Relaxed structures from a DFT study of the ligand transfer F* + Si(CH3)4 → CH3* + SiF(CH3)3, which hands CH3 to a top Zn atom (originally bonded to 5 F) on ZnF2(110)

They can include metastable forms and reference structures, such as a clean host or a free molecule. Learned potentials proposed many of the starting structures, and made any amorphous part.

A slab (C4F96H12SiZn48), relaxed in r2SCAN+rVV10 with the first 40 atoms held:
161
Lattice="13.2354 0 0 6.6177 12.4841 0 0 0 27.5" pbc="T T F"
F 0.038 0 6
F 6.654 0 6
F 6.655 3.121 6
F 13.273 3.121 6
F 6.655 6.242 6
F 13.272 6.242 6
F 6.656 9.364 6
F 13.272 9.363 6
F 4.474 1.561 6.997
F 11.092 1.561 6.997
F 4.474 4.682 6.997
F 11.091 4.682 6.997
F 4.474 7.803 6.997
F 11.091 7.803 6.997
F 11.091 10.924 6.997
F 17.709 10.924 6.997
Zn 6.56 1.561 7.133
Zn 13.178 1.561 7.133
Zn 6.56 4.682 7.133
Zn 13.178 4.682 7.133
Zn 6.56 7.803 7.133
Zn 13.178 7.803 7.133
Zn 6.56 10.924 7.133
Zn 13.178 10.924 7.133
F 2.024 1.561 7.246
F 8.642 1.561 7.245
F 8.642 4.682 7.246
F 15.259 4.682 7.246
F 8.642 7.803 7.246
F 15.259 7.803 7.245
F 8.642 10.924 7.246
F 15.259 10.924 7.246
Zn 3.267 0 7.311
Zn 9.885 0 7.311
Zn 3.267 3.121 7.311
Zn 9.884 3.121 7.311
Zn 9.884 6.242 7.311
Zn 16.502 6.242 7.311
Zn 9.884 9.363 7.311
Zn 16.502 9.363 7.311
F 6.465 0.001 8.559
F 13.083 0.002 8.559
F 6.466 3.123 8.56
F 13.083 3.123 8.559
F 6.466 6.24 8.56
F 13.081 6.241 8.559
F 6.465 9.363 8.559
F 13.082 9.361 8.558
F 3.403 0.004 9.263
F 10.021 0.011 9.261
F 3.399 3.121 9.265
F 10.011 3.138 9.277
F 3.399 6.243 9.265
F 10.012 6.225 9.276
F 10.022 9.351 9.261
F 16.638 9.359 9.263
F 1.326 1.561 10.448
F 14.56 4.681 10.449
F 14.561 7.802 10.444
F 7.94 10.928 10.437
F 14.557 10.92 10.438
F 7.934 1.562 10.459
F 7.934 4.682 10.491
F 7.934 7.802 10.459
Zn 9.928 10.929 10.542
Zn 16.546 10.919 10.541
Zn 0 0 10.56
Zn 3.309 1.564 10.56
Zn 9.927 1.571 10.568
Zn 6.613 3.12 10.558
Zn 13.232 3.119 10.557
Zn 3.308 4.682 10.555
Zn 9.926 4.682 10.626
Zn 6.613 6.244 10.558
Zn 13.233 6.244 10.554
Zn 9.928 7.792 10.567
Zn 16.544 7.8 10.56
Zn 6.62 9.365 10.562
Zn 13.235 9.364 10.559
Zn 13.237 12.482 10.56
F 5.292 1.555 10.666
F 11.92 1.558 10.677
F 5.291 4.682 10.662
F 11.921 4.682 10.691
F 5.292 7.808 10.667
F 11.921 7.805 10.676
F 11.915 10.924 10.669
F 18.533 10.924 10.668
F 9.832 9.386 11.828
F 16.449 12.461 11.828
F 3.224 0.007 11.857
F 3.235 3.127 11.864
F 9.85 3.096 11.884
F 16.47 6.237 11.864
F 9.849 6.268 11.884
F 16.46 9.357 11.857
F 6.683 3.108 12.563
F 13.423 3.109 12.556
F 6.683 6.258 12.563
F 13.424 6.254 12.555
F 6.743 9.376 12.563
F 13.403 9.373 12.561
F 6.784 12.474 12.564
F 13.36 12.472 12.564
Zn 3.353 0.018 13.808
F 11.231 1.509 13.821
Zn 3.345 3.129 13.813
F 11.232 4.682 13.766
Zn 3.345 6.236 13.813
F 11.23 7.853 13.82
Zn 16.589 9.347 13.806
Zn 9.976 9.393 13.774
Zn 16.594 12.455 13.774
F 4.593 1.577 13.94
Zn 9.977 3.098 13.876
F 8.734 4.682 13.929
Zn 13.279 4.683 13.935
Zn 9.977 6.265 13.876
F 4.594 7.787 13.94
F 11.217 10.946 13.892
F 17.835 10.903 13.893
F 8.745 1.498 14.026
Zn 6.679 1.556 13.985
Zn 13.287 1.555 13.979
F 4.594 4.683 13.968
Zn 6.681 4.682 13.957
Zn 6.68 7.807 13.985
Zn 13.287 7.809 13.975
F 8.745 7.866 14.029
Zn 6.68 10.924 13.998
Zn 13.297 10.925 13.996
F 2.135 1.573 14.131
F 15.364 4.682 14.125
F 15.371 7.791 14.129
F 8.763 10.946 14.127
F 15.381 10.902 14.126
F 6.595 0.002 15.137
F 13.21 0.004 15.136
F 6.703 3.129 15.133
F 13.155 3.134 15.117
F 6.703 6.235 15.134
F 13.156 6.231 15.116
F 6.594 9.362 15.136
F 13.209 9.36 15.133
H 10.951 3.203 15.782
H 10.953 6.161 15.786
H 9.09 3.228 15.921
H 9.093 6.136 15.925
C 10.062 3.179 16.432
C 10.064 6.182 16.437
H 10.097 2.224 16.958
H 10.099 7.136 16.966
Si 10.202 4.679 17.568
H 12.659 4.669 17.618
H 7.829 4.677 18.247
C 11.876 4.675 18.379
C 8.785 4.678 18.776
H 12.012 3.793 19.009
H 12.02 5.558 19.005
H 8.813 3.797 19.421
H 8.811 5.561 19.419

A slab (C4F96H12SiZn48), relaxed in r2SCAN+rVV10 with the first 40 atoms held:
161
Lattice="13.2354 0 0 6.6177 12.4841 0 0 0 27.5" pbc="T T F"
F 0.038 0 6
F 6.654 0 6
F 6.655 3.121 6
F 13.273 3.121 6
F 6.655 6.242 6
F 13.272 6.242 6
F 6.656 9.364 6
F 13.272 9.363 6
F 4.474 1.561 6.997
F 11.092 1.561 6.997
F 4.474 4.682 6.997
F 11.091 4.682 6.997
F 4.474 7.803 6.997
F 11.091 7.803 6.997
F 11.091 10.924 6.997
F 17.709 10.924 6.997
Zn 6.56 1.561 7.133
Zn 13.178 1.561 7.133
Zn 6.56 4.682 7.133
Zn 13.178 4.682 7.133
Zn 6.56 7.803 7.133
Zn 13.178 7.803 7.133
Zn 6.56 10.924 7.133
Zn 13.178 10.924 7.133
F 2.024 1.561 7.246
F 8.642 1.561 7.245
F 8.642 4.682 7.246
F 15.259 4.682 7.246
F 8.642 7.803 7.246
F 15.259 7.803 7.245
F 8.642 10.924 7.246
F 15.259 10.924 7.246
Zn 3.267 0 7.311
Zn 9.885 0 7.311
Zn 3.267 3.121 7.311
Zn 9.884 3.121 7.311
Zn 9.884 6.242 7.311
Zn 16.502 6.242 7.311
Zn 9.884 9.363 7.311
Zn 16.502 9.363 7.311
F 6.465 0.001 8.559
F 13.082 0.002 8.558
F 6.466 3.123 8.56
F 13.082 3.123 8.559
F 6.466 6.241 8.56
F 13.082 6.241 8.559
F 6.465 9.363 8.559
F 13.082 9.361 8.558
F 3.402 0.005 9.262
F 10.02 0.011 9.261
F 3.397 3.121 9.265
F 10.01 3.138 9.277
F 3.397 6.243 9.265
F 10.01 6.225 9.277
F 10.02 9.352 9.261
F 16.637 9.359 9.262
F 1.324 1.561 10.445
F 14.558 4.682 10.449
F 14.56 7.803 10.445
F 7.938 10.927 10.437
F 14.556 10.92 10.438
F 7.933 1.562 10.459
F 7.933 4.682 10.49
F 7.933 7.802 10.459
Zn 9.927 10.928 10.539
Zn 16.545 10.919 10.541
Zn -0.001 0 10.559
Zn 3.308 1.564 10.56
Zn 9.926 1.572 10.567
Zn 6.611 3.119 10.557
Zn 13.231 3.12 10.555
Zn 3.306 4.682 10.555
Zn 9.924 4.682 10.626
Zn 6.612 6.244 10.557
Zn 13.231 6.244 10.555
Zn 9.926 7.791 10.568
Zn 16.543 7.8 10.56
Zn 6.618 9.366 10.56
Zn 13.234 9.364 10.56
Zn 13.236 12.482 10.56
F 5.291 1.555 10.663
F 11.919 1.559 10.675
F 5.289 4.682 10.66
F 11.92 4.682 10.69
F 5.291 7.809 10.663
F 11.919 7.805 10.676
F 11.914 10.924 10.667
F 18.531 10.924 10.667
F 9.832 9.386 11.827
F 16.45 12.462 11.828
F 3.224 0.006 11.855
F 3.233 3.126 11.863
F 9.851 3.095 11.884
F 16.469 6.237 11.863
F 9.85 6.267 11.885
F 16.46 9.358 11.856
F 6.68 3.106 12.562
F 13.421 3.108 12.557
F 6.68 6.256 12.562
F 13.422 6.255 12.557
F 6.738 9.377 12.564
F 13.398 9.373 12.563
F 6.781 12.474 12.562
F 13.358 12.472 12.564
Zn 3.352 0.017 13.806
F 11.229 1.51 13.825
Zn 3.346 3.128 13.812
F 11.23 4.682 13.769
Zn 3.345 6.236 13.812
F 11.228 7.855 13.823
Zn 16.586 9.347 13.806
Zn 9.975 9.394 13.772
Zn 16.593 12.455 13.774
F 4.593 1.576 13.938
Zn 9.977 3.098 13.876
F 8.732 4.679 13.924
Zn 13.279 4.682 13.935
Zn 9.974 6.265 13.877
F 4.592 7.788 13.94
F 11.217 10.946 13.892
F 17.833 10.902 13.894
F 8.744 1.498 14.028
Zn 6.679 1.556 13.985
Zn 13.287 1.555 13.977
F 4.593 4.682 13.965
Zn 6.679 4.682 13.955
Zn 6.678 7.808 13.985
Zn 13.285 7.809 13.977
F 8.742 7.866 14.022
Zn 6.678 10.923 13.994
Zn 13.296 10.924 13.997
F 2.135 1.573 14.127
F 15.363 4.683 14.123
F 15.369 7.791 14.127
F 8.762 10.946 14.123
F 15.378 10.902 14.123
F 6.593 0.002 15.137
F 13.208 0.004 15.133
F 6.7 3.129 15.133
F 13.159 3.133 15.116
F 6.701 6.234 15.132
F 13.155 6.231 15.117
F 6.596 9.362 15.138
F 13.207 9.359 15.134
H 10.964 3.211 15.792
H 10.946 6.162 15.786
H 9.103 3.228 15.918
H 9.083 6.128 15.908
C 10.071 3.185 16.436
C 10.05 6.185 16.427
H 10.073 7.144 16.947
H 10.104 2.23 16.963
Si 10.187 4.689 17.569
H 12.644 4.732 17.654
H 7.807 4.629 18.224
C 11.849 4.71 18.403
C 8.757 4.682 18.761
H 11.996 3.825 19.025
H 11.963 5.59 19.04
H 8.808 3.824 19.436
H 8.747 5.586 19.374

A slab (CF95H3Zn48), relaxed in r2SCAN+rVV10 with the first 40 atoms held:
147
Lattice="13.2354 0 0 6.6177 12.4841 0 0 0 27.5" pbc="T T F"
F 0.038 0 6
F 6.654 0 6
F 6.655 3.121 6
F 13.273 3.121 6
F 6.655 6.242 6
F 13.272 6.242 6
F 6.656 9.364 6
F 13.272 9.363 6
F 4.474 1.561 6.997
F 11.092 1.561 6.997
F 4.474 4.682 6.997
F 11.091 4.682 6.997
F 4.474 7.803 6.997
F 11.091 7.803 6.997
F 11.091 10.924 6.997
F 17.709 10.924 6.997
Zn 6.56 1.561 7.133
Zn 13.178 1.561 7.133
Zn 6.56 4.682 7.133
Zn 13.178 4.682 7.133
Zn 6.56 7.803 7.133
Zn 13.178 7.803 7.133
Zn 6.56 10.924 7.133
Zn 13.178 10.924 7.133
F 2.024 1.561 7.246
F 8.642 1.561 7.245
F 8.642 4.682 7.246
F 15.259 4.682 7.246
F 8.642 7.803 7.246
F 15.259 7.803 7.245
F 8.642 10.924 7.246
F 15.259 10.924 7.246
Zn 3.267 0 7.311
Zn 9.885 0 7.311
Zn 3.267 3.121 7.311
Zn 9.884 3.121 7.311
Zn 9.884 6.242 7.311
Zn 16.502 6.242 7.311
Zn 9.884 9.363 7.311
Zn 16.502 9.363 7.311
F 13.058 0.005 8.55
F 13.09 3.14 8.546
F 13.089 9.344 8.546
F 13.058 12.48 8.55
F 6.457 3.127 8.557
F 6.451 6.242 8.56
F 13.094 6.243 8.562
F 6.456 9.358 8.557
F 3.426 0.008 9.254
F 3.368 3.133 9.27
F 10.049 3.176 9.267
F 3.359 6.242 9.271
F 10.047 6.242 9.309
F 10.049 9.308 9.267
F 16.603 9.351 9.27
F 16.661 12.477 9.254
F 1.33 1.532 10.369
F 7.925 1.554 10.387
F 7.925 10.931 10.387
F 14.566 10.953 10.369
Zn 9.918 1.565 10.5
Zn 13.243 3.087 10.507
F 7.944 4.7 10.464
F 14.538 4.709 10.539
F 7.943 7.785 10.464
F 14.538 7.776 10.539
Zn 13.243 9.398 10.507
Zn 9.918 10.92 10.5
Zn 6.609 0.013 10.558
Zn 3.309 1.563 10.564
Zn 6.633 3.13 10.555
Zn 3.31 4.683 10.566
Zn 6.614 6.242 10.563
Zn 13.212 6.242 10.55
Zn 16.545 7.802 10.566
Zn 6.633 9.354 10.555
Zn 16.544 10.922 10.565
Zn 19.844 12.472 10.558
F 5.29 1.573 10.671
F 11.914 1.551 10.658
F 5.288 4.678 10.656
Zn 9.934 4.721 10.684
F 11.955 4.679 10.732
F 5.287 7.807 10.656
Zn 9.933 7.764 10.683
F 11.955 7.806 10.734
F 11.914 10.934 10.658
F 18.525 10.911 10.671
F 9.818 0.002 11.836
F 9.757 3.055 11.802
F 9.758 9.429 11.803
F 9.818 12.482 11.836
F 3.202 3.128 11.867
F 16.467 6.242 11.867
F 16.437 9.357 11.867
F 9.894 6.243 12.01
F 13.538 2.928 12.478
F 13.537 9.556 12.478
F 6.781 0.028 12.565
F 6.743 3.121 12.55
F 6.673 6.242 12.564
F 6.743 9.364 12.551
F 6.781 12.456 12.565
F 13.382 6.242 12.777
F 11.355 4.427 13.503
F 11.353 8.058 13.509
Zn 13.293 4.482 13.704
Zn 13.293 8.003 13.703
Zn 3.362 0.016 13.788
Zn 3.338 3.127 13.821
Zn 9.96 3.084 13.759
Zn 3.377 6.242 13.812
Zn 9.958 9.401 13.76
Zn 16.574 9.357 13.821
Zn 16.598 12.469 13.787
F 11.237 1.521 13.882
F 4.597 1.573 13.852
F 17.832 10.912 13.851
F 11.237 10.963 13.883
Zn 13.3 1.49 14.025
Zn 6.68 1.59 13.984
F 8.773 4.602 14.009
F 4.557 4.67 13.958
Zn 6.734 4.689 13.989
F 4.558 7.815 13.957
Zn 6.734 7.796 13.989
F 8.773 7.882 14.009
Zn 6.679 10.894 13.984
Zn 13.3 10.994 14.025
F 8.764 1.522 14.115
F 15.301 4.724 14.1
F 15.302 7.76 14.101
F 8.764 10.963 14.115
F 2.154 1.57 14.174
Zn 10.142 6.243 14.157
F 15.39 10.915 14.174
F 6.569 3.135 15.126
F 13.255 3.144 15.071
F 6.61 6.242 15.124
F 6.571 9.349 15.126
F 13.258 9.34 15.071
F 6.586 0.047 15.157
F 19.82 12.437 15.157
C 10.962 6.234 15.939
H 11.667 7.058 16.086
H 11.48 5.296 16.155
H 10.177 6.352 16.689
